Relaxed structures from a DFT study of these cases:
- an inhibitor layer of 1,3-dimethylimidazol-2-ylidene (bound by IMe → C5H7N2* + ½ H2) on bare TiN(100)
- a full inhibitor layer of 1,3-dimethylimidazol-2-ylidene (bound by IMe → C5H7N2* + ½ H2) on bare TiN(100)

They can include metastable forms and reference structures, such as a clean host or a free molecule. Learned potentials proposed many of the starting structures, and made any amorphous part.

A slab (C25H35N90Ti80), relaxed in r2SCAN+rVV10 with the first 80 atoms held:
230
Lattice="13.3585 0 0 0 13.3585 0 0 0 27.5" pbc="T T F"
N 0 0 6
N 6.679 0 6
Ti 4.676 0.668 6
Ti 11.355 0.668 6
N 2.672 1.336 6
N 9.351 1.336 6
Ti 0.668 2.004 6
Ti 7.347 2.004 6
N 5.343 2.672 6
N 12.023 2.672 6
Ti 3.34 3.34 6
Ti 10.019 3.34 6
N 1.336 4.008 6
N 8.015 4.008 6
Ti 6.011 4.676 6
Ti 12.691 4.676 6
N 4.008 5.343 6
N 10.687 5.343 6
Ti 2.004 6.011 6
Ti 8.683 6.011 6
N 0 6.679 6
N 6.679 6.679 6
Ti 4.676 7.347 6
Ti 11.355 7.347 6
N 2.672 8.015 6
N 9.351 8.015 6
Ti 0.668 8.683 6
Ti 7.347 8.683 6
N 5.343 9.351 6
N 12.023 9.351 6
Ti 3.34 10.019 6
Ti 10.019 10.019 6
N 1.336 10.687 6
N 8.015 10.687 6
Ti 6.011 11.355 6
Ti 12.691 11.355 6
N 4.008 12.023 6
N 10.687 12.023 6
Ti 2.004 12.691 6
Ti 8.683 12.691 6
Ti 0 0 8.112
Ti 6.679 0 8.112
N 4.676 0.668 8.112
N 11.355 0.668 8.112
Ti 2.672 1.336 8.112
Ti 9.351 1.336 8.112
N 0.668 2.004 8.112
N 7.347 2.004 8.112
Ti 5.343 2.672 8.112
Ti 12.023 2.672 8.112
N 3.34 3.34 8.112
N 10.019 3.34 8.112
Ti 1.336 4.008 8.112
Ti 8.015 4.008 8.112
N 6.011 4.676 8.112
N 12.691 4.676 8.112
Ti 4.008 5.343 8.112
Ti 10.687 5.343 8.112
N 2.004 6.011 8.112
N 8.683 6.011 8.112
Ti 0 6.679 8.112
Ti 6.679 6.679 8.112
N 4.676 7.347 8.112
N 11.355 7.347 8.112
Ti 2.672 8.015 8.112
Ti 9.351 8.015 8.112
N 0.668 8.683 8.112
N 7.347 8.683 8.112
Ti 5.343 9.351 8.112
Ti 12.023 9.351 8.112
N 3.34 10.019 8.112
N 10.019 10.019 8.112
Ti 1.336 10.687 8.112
Ti 8.015 10.687 8.112
N 6.011 11.355 8.112
N 12.691 11.355 8.112
Ti 4.008 12.023 8.112
Ti 10.687 12.023 8.112
N 2.004 12.691 8.112
N 8.683 12.691 8.112
Ti 4.691 0.659 10.245
Ti 11.378 0.653 10.25
N 9.349 1.332 10.239
Ti 7.308 1.986 10.231
N 12.023 2.662 10.243
Ti 10.051 3.331 10.226
Ti 3.35 3.357 10.248
N 1.339 3.998 10.245
N 8.013 3.999 10.239
Ti 12.704 4.645 10.22
Ti 5.975 4.652 10.226
N 4.005 5.339 10.232
N 10.689 5.342 10.237
Ti 2.018 5.974 10.229
Ti 8.674 6.013 10.215
N 0.006 6.681 10.233
N 6.677 6.68 10.236
Ti 4.666 7.319 10.227
Ti 11.348 7.346 10.217
N 2.675 8.014 10.235
N 9.353 8.023 10.231
Ti 0.686 8.714 10.229
Ti 7.365 8.714 10.225
N 5.344 9.355 10.237
N 12.024 9.357 10.233
Ti 3.335 10.057 10.222
Ti 10.013 10.051 10.237
N 1.335 10.69 10.241
N 8.013 10.694 10.236
Ti 6.02 11.392 10.239
Ti 12.699 11.375 10.248
N 4.007 12.031 10.246
N 10.69 12.028 10.244
Ti 8.675 12.67 10.243
N 0.006 0.003 10.25
N 6.684 0.002 10.251
N 2.668 1.333 10.254
Ti 0.643 2.012 10.258
N 5.332 2.663 10.251
Ti 1.989 12.665 10.256
Ti 2.667 1.331 12.239
Ti 9.353 1.345 12.216
Ti 8.017 4.013 12.216
Ti 10.678 5.353 12.222
Ti 6.684 6.681 12.215
Ti 13.357 6.683 12.207
Ti 2.677 8.007 12.216
Ti 9.35 8.012 12.22
Ti 5.35 9.346 12.21
Ti 12.026 9.342 12.217
N 3.322 3.327 12.347
N 6.035 4.681 12.332
N 12.681 4.707 12.312
N 3.361 9.989 12.317
N 6.004 11.348 12.323
N 12.688 11.329 12.348
N 8.698 12.705 12.322
N 4.666 0.665 12.382
N 11.334 0.681 12.353
N 0.677 2.002 12.369
N 7.358 2.018 12.372
Ti 5.342 2.688 12.435
Ti 12.025 2.694 12.388
N 10.005 3.352 12.37
Ti 1.323 4.012 12.417
Ti 4.014 5.349 12.369
N 1.996 6.028 12.353
N 8.68 6.014 12.396
N 11.357 7.346 12.397
N 4.685 7.358 12.369
N 0.667 8.664 12.373
N 7.346 8.672 12.373
N 10.029 10.002 12.371
Ti 1.357 10.671 12.383
Ti 8.018 10.682 12.372
Ti 4.001 12.008 12.424
Ti 10.69 12.021 12.418
N 2.009 12.698 12.37
Ti 13.336 13.349 12.396
Ti 6.676 13.355 12.428
H 10.184 1.274 14.644
C 12.204 2.988 14.619
C 1.062 4.201 14.63
C 4.162 5.173 14.587
H 12.447 10.078 14.638
C 1.687 10.622 14.616
C 7.845 10.883 14.594
C 3.993 11.654 14.633
C 10.784 12.082 14.64
C 6.94 13.238 14.637
C 13.046 13.208 14.622
C 5.208 2.872 14.656
H 1.641 1.8 14.789
H 1.021 5.282 14.824
H 2.248 7.229 14.774
H 3.867 7.984 14.806
H 8.076 8.047 14.837
H 9.688 8.81 14.817
H 4.838 10.979 14.828
H 2.472 0.225 14.928
H 7.71 0.62 14.893
H 4.595 2.036 15.02
H 10.677 11.067 15.042
H 9.913 12.627 15.019
H 6.207 2.735 15.092
H 9.276 2.733 15.142
H 13.054 8.466 15.126
H 6.029 0.192 15.156
H 1.925 3.833 15.197
N 7.359 11.969 15.249
H 4.211 12.565 15.203
N 13.22 3.628 15.255
N 4.651 4.097 15.255
C 3.175 7.335 15.348
N 2.811 11.039 15.256
N 11.974 12.673 15.266
C 1.783 0.917 15.412
C 10.057 2.024 15.425
C 8.757 8.702 15.383
C 12.966 9.516 15.416
N 0.504 0.269 15.627
N 11.326 2.69 15.62
N 3.77 6.033 15.571
N 8.158 10.004 15.591
N 0.907 10.117 15.616
H 9.773 1.51 16.343
H 2.941 7.795 16.306
H 12.388 9.598 16.337
H 2.193 1.226 16.374
H 8.985 8.257 16.35
C 12.974 3.724 16.61
C 4.55 4.281 16.619
C 2.724 10.802 16.613
C 7.367 11.765 16.613
C 12.131 12.76 16.637
C 11.776 3.134 16.843
C 3.994 5.501 16.823
C 1.523 10.219 16.845
C 7.871 10.525 16.834
C 13.323 0.004 16.865
H 4.89 3.534 17.315
H 0.319 4.192 17.277
H 3.523 11.074 17.282
H 11.377 12.393 17.312
H 7.014 12.518 17.296
H 3.75 6.033 17.727
H 8.039 9.974 17.743
H 0.468 0.268 17.779
H 11.223 2.973 17.753
H 1.047 9.897 17.756
